Relaxed structures: P-3m1 SnS2(0001) on P21/c Ba2Bi2O5(100)

4 cells of SnS2(0001) on 1 of Ba2Bi2O5(100), with [1-100] along [001]; the film is strained by +2.9% and −4.3% in the plane and +0.8% along its normal. The learned potential PET-MAD placed the film on the substrate, for up to three pairs of terminations. DFT then relaxed up to 6 Å on each side of the interface, with the rest of the substrate held and the rest of the film rigid, and the same atoms of each slab alone.

The interface (12 Ba, 12 Bi, 30 O, 32 S and 16 Sn atoms), relaxed in r2SCAN+rVV10:
102
Lattice="6.07 0 0 0 7.5427 0 0 0 57.6" pbc="T T F"
O 1.804 7.068 6.64
Bi 3.827 6.725 7.044
Bi 0.98 4.936 7.194
O 2.829 5.273 8.308
O 3.885 0.668 8.462
O 0.858 3.203 8.475
O 5.747 5.824 8.558
Ba 1.096 0.698 8.832
Ba 4.251 3.17 8.967
Ba 1.201 4.37 10.818
Ba 4.249 6.971 10.783
O 5.733 1.786 11.198
O 2.713 2.034 11.236
O 4.399 4.449 11.242
O 1.421 6.91 11.188
Bi 1.514 0.923 12.55
Bi 4.549 2.849 12.55
O 3.368 0 13.467
O 0.333 3.771 13.467
Bi 2.187 4.694 14.384
Bi 5.221 6.62 14.384
O 5.338 0.665 15.706
O 2.303 3.107 15.706
O 4.019 5.541 15.725
O 0.984 5.773 15.725
Ba 2.496 0.582 16.111
Ba 5.531 3.19 16.111
Ba 2.555 4.353 18.037
Ba 5.59 6.961 18.037
O 1.033 1.77 18.423
O 4.068 2.001 18.423
O 5.784 4.436 18.442
O 2.748 6.878 18.442
Bi 2.865 0.923 19.764
Bi 5.9 2.849 19.764
O 4.719 0 20.681
O 1.684 3.771 20.681
Bi 3.538 4.694 21.598
Bi 0.503 6.62 21.598
O 0.643 0.675 22.905
O 5.386 5.558 22.948
O 2.337 5.804 22.91
O 3.625 3.143 22.959
Ba 3.844 0.598 23.316
Ba 0.806 3.203 23.352
Ba 0.801 6.965 25.193
Ba 3.957 4.473 25.302
O 5.396 2.059 25.599
O 1.177 4.47 25.661
O 4.196 6.975 25.651
O 2.237 1.543 25.798
Bi 4.057 1.163 26.935
Bi 1.214 2.978 27.073
O 3.26 3.301 27.523
S 1.874 1.019 30.04
S 4.932 2.919 30.035
S 1.867 4.829 30.042
S 4.928 6.682 30.026
Sn 3.923 1.029 31.506
Sn 0.867 2.922 31.533
Sn 3.918 4.804 31.496
Sn 0.881 6.678 31.538
S 5.95 1.018 32.998
S 2.918 2.916 32.973
S 5.937 4.803 33.006
S 2.937 6.689 32.984
S 3.722 1.027 36.1
S 0.687 2.913 36.1
S 3.722 4.798 36.1
S 0.687 6.684 36.1
Sn 5.752 1.027 37.577
Sn 2.717 2.913 37.577
Sn 5.752 4.799 37.577
Sn 2.717 6.685 37.577
S 1.713 1.027 39.05
S 4.748 2.913 39.05
S 1.713 4.798 39.05
S 4.748 6.684 39.05
S 3.722 1.027 42.073
S 0.687 2.913 42.073
S 3.722 4.798 42.073
S 0.687 6.684 42.073
Sn 5.752 1.027 43.549
Sn 2.717 2.913 43.549
Sn 5.752 4.799 43.549
Sn 2.717 6.685 43.549
S 1.713 1.027 45.023
S 4.748 2.913 45.023
S 1.713 4.798 45.023
S 4.748 6.684 45.023
S 3.83 1.031 48.035
S 0.795 2.917 48.035
S 3.83 4.803 48.035
S 0.795 6.688 48.035
Sn 5.862 1.033 49.509
Sn 2.827 2.919 49.509
Sn 5.862 4.804 49.509
Sn 2.827 6.69 49.509
S 1.827 1.033 50.984
S 4.862 2.918 50.984
S 1.827 4.804 50.984
S 4.862 6.69 50.984

The strained slab of P-3m1 SnS2(0001) alone (32 S and 16 Sn atoms), relaxed in r2SCAN+rVV10:
48
Lattice="6.07 0 0 0 7.5427 0 0 0 34.56" pbc="T T F"
S 1.876 1.033 6.832
S 4.911 2.919 6.836
S 1.875 4.807 6.833
S 4.911 6.693 6.833
Sn 3.909 1.035 8.308
Sn 0.877 2.92 8.307
Sn 3.909 4.806 8.307
Sn 0.874 6.693 8.307
S 5.939 1.034 9.784
S 2.908 2.92 9.784
S 5.939 4.804 9.781
S 2.905 6.689 9.784
S 3.762 1.037 12.845
S 0.727 2.923 12.845
S 3.762 4.809 12.845
S 0.727 6.694 12.845
Sn 5.792 1.038 14.321
Sn 2.757 2.924 14.321
Sn 5.792 4.809 14.321
Sn 2.757 6.695 14.321
S 1.753 1.037 15.795
S 4.788 2.923 15.795
S 1.753 4.809 15.795
S 4.788 6.694 15.795
S 3.762 1.037 18.817
S 0.727 2.923 18.817
S 3.762 4.809 18.817
S 0.727 6.694 18.817
Sn 5.792 1.038 20.293
Sn 2.757 2.924 20.293
Sn 5.792 4.809 20.293
Sn 2.757 6.695 20.293
S 1.753 1.037 21.767
S 4.788 2.923 21.767
S 1.753 4.809 21.767
S 4.788 6.694 21.767
S 3.87 1.042 24.779
S 0.835 2.928 24.779
S 3.87 4.813 24.779
S 0.835 6.699 24.779
Sn 5.902 1.044 26.253
Sn 2.867 2.929 26.253
Sn 5.902 4.815 26.253
Sn 2.867 6.701 26.253
S 1.867 1.043 27.728
S 4.902 2.929 27.728
S 1.867 4.814 27.728
S 4.902 6.7 27.728
